Relaxed structures from a DFT study of interstitial O in amorphous In-Zn oxide (In:Zn = 2:1)

They can include metastable forms and reference structures, such as a clean host or a free molecule. Learned potentials proposed many of the starting structures, and made any amorphous part.

A periodic cell (In48O97Zn24, charge -1, net moment 1 μB), relaxed in r2SCAN:
169
Lattice="13.0218 0 0 0 13.0218 0 0 0 13.0218" pbc="T T T"
Zn 5.582 10.896 0.042
In 0.752 1.791 0.152
O 5.323 2.029 0.241
O 3.807 5.103 0.204
O 2.227 7.623 0.282
In 0.002 7.742 0.279
O 10.937 8.062 0.557
O 2.439 10.97 0.594
O 2.704 1.177 0.719
Zn 9.96 6.356 0.801
Zn 3.163 9.26 0.8
Zn 12.764 4.804 0.875
Zn 7.197 8.858 0.93
In 7.211 2.62 1.01
O 0.305 12.899 0.951
O 10.851 4.477 1.086
In 5.609 5.865 1.052
O 6.418 12.302 1.102
O 7.357 6.981 1.21
O 5.09 9.264 1.169
In 8.468 11.861 1.44
O 10.255 0.137 1.475
O 0.717 3.336 1.519
O 11.485 10.413 1.537
O 0.294 6.448 1.937
In 2.256 12.516 1.929
In 4.063 2.043 2.015
O 8.442 9.849 2.127
In 2.362 6.873 2.283
In 12.017 12.172 2.401
O 8.614 2.86 2.526
In 10.464 8.822 2.527
O 4.399 6.699 2.62
O 9.963 6.609 2.706
O 6.029 1.951 2.854
O 6.422 4.86 2.867
O 2.636 8.963 2.852
O 3.238 3.683 2.997
Zn 9.562 1.046 3.147
In 10.326 4.172 3.115
O 3.783 0.169 3.179
In 4.827 8.852 3.245
In 5.946 12.779 3.177
In 7.925 6.462 3.251
O 0.978 11.661 3.384
O 8.097 12.73 3.366
In 1.223 3.474 3.635
O 12.332 8.601 3.693
O 1.061 1.383 3.828
O 5.796 10.699 3.82
In 4.585 4.898 3.912
O 6.788 8.067 3.939
O 12.312 4.517 4.015
In 12.688 6.564 3.962
In 1.054 9.755 4.091
O 11.231 12.879 4.104
O 10.594 2.373 4.17
In 7.283 3.239 4.163
O 1.801 6.418 4.248
In 7.874 10.074 4.281
O 9.609 8.887 4.413
Zn 12.316 1.42 4.543
O 8.773 4.889 4.456
Zn 2.292 0.092 4.711
O 5.446 3.519 5.367
O 4.311 8.852 5.37
O 5.793 12.92 5.376
O 4.709 6.217 5.481
O 8.914 11.393 5.631
O 8.048 2.004 5.712
O 1.508 4.065 5.67
O 11.493 6.633 5.746
In 11.216 8.748 5.737
Zn 10.853 11.836 5.679
Zn 7.759 -0.001 5.799
O 12.31 10.543 5.844
In 4.846 10.958 5.826
Zn 4.956 1.635 5.896
In 2.803 7.36 5.853
O 1.282 8.771 5.91
O 2.734 11.516 5.936
Zn 9.567 5.926 6.045
In 6.184 7.772 5.96
O 3.07 1.221 6.139
In 10.13 2.326 6.253
O 12.344 2.406 6.296
In 12.57 4.574 6.406
O 6.771 9.793 6.351
O 7.815 6.588 6.535
Zn 2.113 2.708 6.846
O 10.724 0.336 6.883
O 10.456 4.37 6.922
In 4.863 4.908 7.074
In 1.036 10.469 7.174
O 9.933 8.966 7.35
Zn 12.714 1.022 7.535
Zn 7.344 2.679 7.537
In 8.439 10.491 7.536
Zn 2.846 12.877 7.502
O 3.054 6.276 7.619
O 5.707 1.688 7.692
O 7.807 12.598 7.822
O 0.912 12.53 7.876
O 3.658 3.517 7.989
O 5.566 7.507 8.043
O 4.912 11.144 8.01
O 9.139 2.347 8.238
O 6.5 4.407 8.286
O 0.278 5.189 8.263
Zn 5.773 9.463 8.423
O 1.266 2.325 8.633
In 7.358 6.404 8.587
O 2.381 9.473 8.64
In 9.738 0.265 8.733
In 5.961 12.936 8.752
O 12.611 10.335 8.884
In 9.804 4.245 8.964
In 2.217 4.663 8.952
O 9.395 6.279 9.069
In 10.791 9.284 9.169
O 9.75 11.176 9.165
O 3.661 0.026 9.282
O 11.787 0.947 9.331
Zn 5.077 2.851 9.254
In 3.597 7.488 9.272
O 7.466 9.604 9.309
In 12.957 12.278 9.814
O 12.044 7.792 9.914
In 3.562 10.935 9.876
Zn 2.49 1.472 9.972
In 0.784 9.058 10.118
In 12.7 5.872 10.176
O 4.617 9.068 10.237
O 6.301 1.641 10.263
In 12.837 2.578 10.282
O 11.399 4.15 10.331
O 3.772 5.565 10.26
O 1.704 7.212 10.348
O 8.61 3.765 10.638
O 1.58 11.125 10.649
O 9.112 0.343 10.7
O 7.178 6.853 10.667
O 6.394 12.125 10.696
O 1.235 4.225 10.782
Zn 9.339 7.215 10.812
In 8.263 10.975 10.812
Zn 8.042 1.935 10.901
O 3.903 2.453 10.883
Zn 6.408 8.585 10.895
O 9.732 9.094 11.014
O 1.018 0.986 11.18
Zn 7.621 5.19 11.569
In 5.015 0.704 11.678
O 11.865 11.884 11.656
O 4.374 11.736 11.775
In 2.364 5.854 11.883
O 9.47 5.785 12.122
O 11.747 2.14 12.246
Zn 4.622 3.687 12.173
In 10.207 3.705 12.212
O 13.008 9.441 12.152
O 0.07 5.935 12.31
O 7.019 9.771 12.258
In 10.415 0.396 12.373
In 10.893 10.006 12.53
In 0.753 11.397 12.534
O 9.309 11.441 12.597
O 8.812 2.098 12.771
O 6.486 4.358 12.859

A periodic cell (In48O97Zn24, charge -1, net moment 1 μB), relaxed in HSE06:
169
Lattice="13.0218 0 0 0 13.0218 0 0 0 13.0218" pbc="T T T"
Zn 5.604 10.906 0.029
In 0.737 1.78 0.174
O 3.796 5.111 0.176
O 5.31 2.01 0.25
O 2.229 7.63 0.298
In 0.022 7.734 0.268
O 10.976 8.063 0.559
O 2.437 10.986 0.592
O 2.676 1.182 0.769
Zn 10.001 6.361 0.793
Zn 3.161 9.277 0.822
Zn 12.765 4.814 0.893
Zn 7.173 8.856 0.942
O 0.294 12.887 0.949
In 7.2 2.612 1.012
O 10.846 4.48 1.098
In 5.576 5.84 1.056
O 6.44 12.286 1.114
O 7.287 6.973 1.204
O 5.085 9.29 1.191
In 8.481 11.839 1.43
O 10.252 0.122 1.456
O 0.7 3.326 1.526
O 11.446 10.414 1.54
O 0.305 6.459 1.942
In 2.241 12.508 1.938
In 4.064 2.018 2.035
O 8.435 9.84 2.126
In 2.355 6.902 2.301
In 12.009 12.157 2.392
O 8.599 2.85 2.528
In 10.461 8.817 2.528
O 4.38 6.684 2.622
O 9.909 6.662 2.684
O 6.029 1.934 2.851
O 6.402 4.848 2.866
O 2.651 8.97 2.866
O 3.243 3.656 3.018
Zn 9.56 1.027 3.14
In 10.32 4.142 3.115
O 3.79 0.142 3.167
In 7.895 6.451 3.213
In 5.966 12.762 3.175
In 4.844 8.85 3.252
O 8.106 12.702 3.349
O 0.956 11.627 3.355
In 1.214 3.449 3.626
O 12.337 8.59 3.697
O 1.058 1.372 3.843
O 5.813 10.691 3.838
In 4.578 4.89 3.915
O 6.795 8.057 3.944
O 12.299 4.521 3.994
In 12.696 6.558 3.969
In 1.048 9.742 4.081
O 11.235 12.862 4.092
O 10.582 2.359 4.175
In 7.282 3.235 4.157
O 1.794 6.457 4.261
In 7.882 10.084 4.282
O 8.77 4.893 4.417
O 9.632 8.95 4.411
Zn 12.308 1.401 4.556
Zn 2.336 0.112 4.714
O 5.457 3.525 5.362
O 4.332 8.849 5.365
O 5.795 12.918 5.366
O 4.707 6.21 5.477
O 1.472 4.058 5.646
O 8.893 11.396 5.648
O 8.049 2.015 5.711
O 11.489 6.639 5.732
In 11.206 8.744 5.739
Zn 10.84 11.838 5.681
Zn 7.746 0.004 5.831
In 2.815 7.387 5.845
In 4.856 10.958 5.828
Zn 4.965 1.637 5.9
O 1.321 8.816 5.905
O 12.292 10.528 5.873
O 2.761 11.535 5.935
Zn 9.559 5.904 6.027
In 6.197 7.767 5.958
O 3.077 1.244 6.148
In 10.128 2.317 6.258
O 12.33 2.399 6.299
In 12.56 4.561 6.406
O 6.772 9.783 6.368
O 7.81 6.575 6.536
Zn 2.112 2.729 6.845
O 10.71 0.338 6.896
O 10.457 4.36 6.921
In 4.866 4.92 7.066
In 1.024 10.481 7.174
O 9.943 8.982 7.361
Zn 7.346 2.683 7.535
In 8.441 10.491 7.544
Zn 2.842 12.883 7.495
Zn 12.724 1.043 7.567
O 3.054 6.319 7.608
O 5.711 1.684 7.697
O 7.806 12.597 7.846
O 0.911 12.52 7.88
O 3.644 3.557 7.98
O 5.576 7.502 8.034
O 4.922 11.159 8.008
O 9.144 2.352 8.237
O 0.282 5.204 8.244
O 6.484 4.412 8.276
Zn 5.782 9.467 8.407
O 1.249 2.316 8.625
In 7.354 6.391 8.58
O 2.364 9.506 8.645
In 9.741 0.261 8.743
In 5.962 12.938 8.759
In 2.22 4.714 8.935
O 12.608 10.342 8.902
In 9.814 4.235 8.97
O 9.379 6.252 9.064
Zn 5.075 2.855 9.239
In 10.801 9.286 9.169
O 9.739 11.171 9.177
O 3.658 0.031 9.277
O 11.801 0.937 9.35
In 3.592 7.51 9.263
O 7.471 9.597 9.307
In 12.959 12.273 9.819
O 12.064 7.788 9.887
In 3.557 10.947 9.86
Zn 2.484 1.485 9.969
In 0.782 9.071 10.118
O 3.754 5.602 10.24
In 12.708 5.872 10.167
O 4.613 9.08 10.206
O 6.303 1.64 10.261
In 12.842 2.586 10.291
O 11.41 4.152 10.327
O 1.716 7.249 10.357
O 8.626 3.763 10.644
O 9.152 0.37 10.704
O 1.235 4.259 10.742
O 7.176 6.836 10.654
O 1.583 11.146 10.657
O 6.436 12.121 10.697
Zn 9.328 7.195 10.802
In 8.278 10.919 10.817
Zn 8.047 1.934 10.906
O 3.911 2.458 10.874
Zn 6.398 8.57 10.876
O 9.761 9.076 11.012
O 1.02 1.036 11.203
Zn 7.622 5.182 11.584
In 5.019 0.729 11.659
O 4.445 11.759 11.713
O 11.879 11.882 11.664
In 2.365 5.874 11.866
O 9.469 5.775 12.131
Zn 4.614 3.671 12.192
In 10.199 3.699 12.22
O 13.015 9.441 12.155
O 7.016 9.744 12.249
O 11.734 2.146 12.253
O 0.091 5.934 12.308
In 10.426 0.389 12.368
In 10.904 9.999 12.533
In 0.757 11.39 12.537
O 9.316 11.422 12.583
O 8.796 2.112 12.784
O 6.476 4.345 12.872

A periodic cell (In48O97Zn24, charge -2), relaxed in r2SCAN:
169
Lattice="13.0218 0 0 0 13.0218 0 0 0 13.0218" pbc="T T T"
In 0.789 1.754 0.131
O 5.205 2.331 0.325
O 3.707 5.291 0.336
O 2.147 7.644 0.303
In 12.984 7.723 0.33
O 2.826 1.087 0.621
O 10.881 8.035 0.571
O 2.39 10.762 0.663
Zn 3.331 9.157 0.757
Zn 12.735 4.742 0.851
Zn 9.839 6.325 0.865
O 0.412 12.857 0.945
Zn 7.199 8.847 1.012
O 6.431 12.3 0.981
In 7.112 2.86 1.083
O 10.836 4.42 1.096
In 5.584 6.146 1.114
O 5.141 8.514 1.119
O 7.57 6.953 1.29
In 8.468 11.868 1.349
O 10.298 0.1 1.425
O 0.791 3.308 1.478
O 11.584 10.384 1.519
O 0.306 6.362 1.926
In 2.366 12.394 1.87
In 4.037 2.075 2.08
O 8.479 9.876 2.11
In 2.396 6.77 2.25
In 12.089 12.157 2.39
In 10.488 8.819 2.518
O 8.608 2.864 2.555
O 10.059 6.54 2.788
O 4.371 6.576 2.831
O 2.709 8.893 2.847
O 6.023 1.926 2.892
O 6.459 4.82 2.871
O 3.789 0.161 3.146
Zn 9.556 1.025 3.097
O 3.236 3.659 3.107
In 10.326 4.153 3.135
In 5.965 12.756 3.122
In 7.977 6.431 3.336
In 4.834 8.75 3.278
O 8.103 12.685 3.285
O 1.064 11.637 3.381
In 1.215 3.476 3.664
O 12.388 8.582 3.658
O 5.754 10.663 3.712
O 1.055 1.388 3.843
In 12.672 6.52 3.929
O 6.812 8.048 3.948
O 12.317 4.466 4.018
In 4.659 4.822 4.013
In 1.142 9.706 4.064
O 11.26 12.859 4.068
O 10.568 2.335 4.179
In 7.31 3.199 4.211
O 1.777 6.414 4.244
In 7.891 10.101 4.237
O 9.654 8.921 4.389
Zn 12.303 1.423 4.542
O 8.786 4.86 4.534
Zn 2.309 0.092 4.683
O 4.315 8.826 5.398
O 5.82 12.885 5.355
O 5.525 3.477 5.469
O 4.766 6.174 5.581
O 8.956 11.415 5.589
O 8.054 1.966 5.748
O 1.506 4.077 5.701
O 11.54 6.619 5.743
In 11.304 8.747 5.676
Zn 10.897 11.833 5.665
O 12.377 10.554 5.808
In 4.888 10.935 5.845
In 2.821 7.279 5.865
O 1.337 8.754 5.914
O 2.781 11.521 5.927
Zn 7.763 13.005 5.862
Zn 5.039 1.59 5.995
In 6.181 7.818 5.989
O 3.122 1.242 6.113
Zn 9.601 5.941 6.08
O 6.808 9.857 6.229
In 10.131 2.322 6.277
O 12.331 2.406 6.299
In 12.572 4.571 6.447
O 7.936 6.81 6.527
Zn 2.194 2.739 6.842
O 10.743 0.312 6.894
O 10.453 4.381 6.965
In 5.01 4.962 7.246
In 1.09 10.462 7.161
O 10.035 8.974 7.275
Zn 12.711 1 7.514
In 8.491 10.447 7.456
Zn 2.872 12.873 7.456
Zn 7.354 2.772 7.558
O 3.081 6.245 7.682
O 5.811 1.636 7.821
O 7.843 12.538 7.834
O 0.934 12.533 7.861
O 3.745 3.525 8.044
O 5.547 7.546 8.073
O 4.954 11.11 8.057
O 9.151 2.325 8.228
O 6.799 4.59 8.209
O 0.305 5.191 8.281
O 1.269 2.388 8.608
In 7.531 6.8 8.595
O 2.437 9.502 8.666
Zn 5.844 9.517 8.655
In 9.734 0.248 8.751
O 12.648 10.316 8.857
In 6.058 12.856 8.936
In 9.671 4.24 8.986
In 2.242 4.641 9.003
O 7.686 9.174 9.055
In 10.85 9.214 9.109
O 3.642 0.085 9.214
O 9.489 6.31 9.15
O 9.791 11.119 9.153
O 11.823 0.913 9.324
Zn 4.937 2.563 9.337
In 3.625 7.49 9.297
O 12.121 7.763 9.834
In 12.974 12.246 9.805
Zn 2.438 1.471 9.895
In 3.583 11.014 9.933
In 0.822 9.038 10.098
In 12.634 5.819 10.17
In 12.796 2.575 10.278
O 11.32 4.108 10.325
O 1.761 7.218 10.347
O 4.615 9.063 10.339
O 3.801 5.536 10.383
O 6.08 1.372 10.544
O 6.564 11.544 10.455
O 8.495 3.69 10.649
O 9.196 0.53 10.704
O 7.196 6.874 10.727
In 8.37 10.624 10.711
O 1.572 11.113 10.66
O 1.174 4.245 10.79
O 3.728 2.613 10.935
Zn 9.371 7.158 10.923
O 9.833 9.017 11.001
Zn 7.85 1.864 11.05
O 1.029 1.012 11.165
Zn 6.207 8.402 11.186
Zn 7.574 5.156 11.516
O 11.909 11.863 11.667
O 4.188 11.919 11.796
In 2.284 5.898 11.925
In 4.479 0.911 11.998
Zn 4.565 3.993 12.115
O 12.976 9.376 12.115
In 10.135 3.637 12.232
O 9.438 5.706 12.166
In 10.454 0.356 12.331
O 11.747 2.121 12.262
O 0.003 5.943 12.303
O 7.05 9.671 12.305
Zn 5.939 11.327 12.364
In 10.918 9.997 12.54
O 9.317 11.396 12.507
In 0.771 11.29 12.556
O 8.658 2.164 12.857
O 6.376 4.598 12.882

A periodic cell (In48O97Zn24, charge -2), relaxed in HSE06:
169
Lattice="13.0218 0 0 0 13.0218 0 0 0 13.0218" pbc="T T T"
In 0.79 1.747 0.157
O 5.213 2.266 0.337
O 3.751 5.286 0.259
O 2.166 7.638 0.321
In 13.013 7.714 0.306
O 2.814 1.081 0.648
O 10.93 8.039 0.575
O 2.38 10.785 0.665
Zn 9.91 6.328 0.841
Zn 3.322 9.181 0.775
Zn 12.751 4.756 0.874
O 0.394 12.853 0.947
Zn 7.16 8.855 0.997
O 6.462 12.264 1.015
In 7.12 2.82 1.088
O 10.842 4.429 1.106
In 5.56 6.12 1.102
O 5.12 8.574 1.175
O 7.486 6.95 1.27
O 10.297 0.097 1.417
In 8.492 11.836 1.36
O 0.782 3.299 1.488
O 11.529 10.391 1.531
O 0.307 6.392 1.938
In 2.341 12.396 1.885
In 4.049 2.031 2.094
O 8.466 9.853 2.116
In 2.369 6.844 2.292
In 12.075 12.145 2.385
In 10.48 8.808 2.521
O 8.599 2.861 2.562
O 4.341 6.558 2.798
O 10.003 6.583 2.757
O 6.031 1.905 2.891
O 6.441 4.814 2.884
O 2.708 8.919 2.881
O 3.8 0.125 3.139
Zn 9.558 1.018 3.094
O 3.241 3.616 3.107
In 10.323 4.136 3.135
In 5.991 12.735 3.126
In 7.948 6.416 3.285
In 4.849 8.751 3.292
O 8.119 12.668 3.282
O 1.035 11.618 3.364
In 1.211 3.451 3.654
O 12.378 8.577 3.674
O 5.785 10.653 3.752
O 1.059 1.377 3.852
In 12.677 6.524 3.945
O 12.313 4.477 3.994
In 4.638 4.816 3.988
O 6.82 8.027 3.964
In 1.113 9.71 4.069
O 11.264 12.844 4.065
O 10.569 2.33 4.178
In 7.304 3.203 4.205
O 1.766 6.448 4.267
In 7.894 10.09 4.253
O 9.664 8.956 4.39
O 8.789 4.867 4.494
Zn 12.302 1.401 4.552
Zn 2.343 0.1 4.693
O 5.824 12.882 5.349
O 5.508 3.476 5.446
O 4.341 8.821 5.398
O 4.749 6.166 5.551
O 8.927 11.402 5.618
O 8.054 1.981 5.744
O 1.481 4.061 5.677
O 11.528 6.627 5.734
In 11.273 8.745 5.689
Zn 10.876 11.836 5.672
O 12.349 10.535 5.839
In 4.898 10.939 5.847
In 2.829 7.32 5.854
O 1.363 8.796 5.91
O 2.804 11.526 5.929
Zn 7.753 13.007 5.888
Zn 5.034 1.583 5.997
In 6.197 7.79 5.987
O 3.119 1.244 6.13
Zn 9.596 5.918 6.068
In 10.133 2.312 6.272
O 12.327 2.396 6.295
O 6.798 9.827 6.281
In 12.57 4.554 6.443
O 7.906 6.736 6.543
Zn 2.171 2.736 6.843
O 10.731 0.321 6.905
O 10.467 4.362 6.956
In 4.95 4.936 7.187
In 1.076 10.469 7.164
O 10.018 8.982 7.299
In 8.48 10.452 7.493
Zn 2.875 12.865 7.468
Zn 12.727 1.027 7.551
Zn 7.353 2.751 7.556
O 3.071 6.291 7.651
O 5.798 1.631 7.823
O 0.929 12.515 7.863
O 7.845 12.551 7.859
O 3.701 3.537 8.037
O 5.561 7.531 8.057
O 4.959 11.15 8.058
O 9.155 2.334 8.223
O 6.684 4.538 8.218
O 0.305 5.207 8.261
Zn 5.83 9.505 8.549
O 1.231 2.361 8.599
In 7.458 6.615 8.584
O 2.416 9.526 8.667
In 9.74 0.251 8.758
O 12.64 10.312 8.87
In 9.729 4.211 8.998
In 2.239 4.699 8.975
In 6.063 12.872 8.959
O 9.448 6.258 9.111
In 10.848 9.22 9.118
O 7.639 9.259 9.135
O 3.629 0.087 9.236
O 9.8 11.131 9.159
O 11.837 0.907 9.346
Zn 4.956 2.613 9.328
In 3.615 7.52 9.279
O 12.118 7.757 9.835
In 12.965 12.233 9.797
Zn 2.432 1.496 9.893
In 3.58 11.018 9.928
In 0.811 9.054 10.101
In 12.663 5.826 10.168
In 12.81 2.576 10.299
O 11.357 4.114 10.332
O 3.77 5.595 10.305
O 4.628 9.088 10.276
O 1.762 7.263 10.363
O 6.089 1.425 10.537
O 6.636 11.676 10.527
O 9.247 0.56 10.711
O 8.531 3.697 10.652
O 7.199 6.835 10.691
In 8.386 10.659 10.723
O 1.567 11.129 10.659
O 1.191 4.272 10.75
O 3.743 2.614 10.937
Zn 9.351 7.15 10.863
Zn 7.875 1.867 11.049
Zn 6.304 8.464 11.025
O 9.842 9.016 10.998
O 1.038 1.057 11.196
Zn 7.599 5.152 11.563
O 11.923 11.861 11.668
O 4.202 11.92 11.784
In 2.32 5.914 11.893
In 4.489 0.9 11.96
O 12.988 9.386 12.128
In 10.141 3.636 12.24
Zn 4.593 3.906 12.184
O 9.464 5.715 12.154
In 10.48 0.348 12.335
O 11.742 2.129 12.274
O 0.047 5.934 12.305
O 7.047 9.666 12.281
Zn 5.954 11.332 12.378
In 10.928 9.983 12.542
In 0.777 11.303 12.549
O 9.342 11.389 12.516
O 8.664 2.183 12.864
O 6.401 4.547 12.913
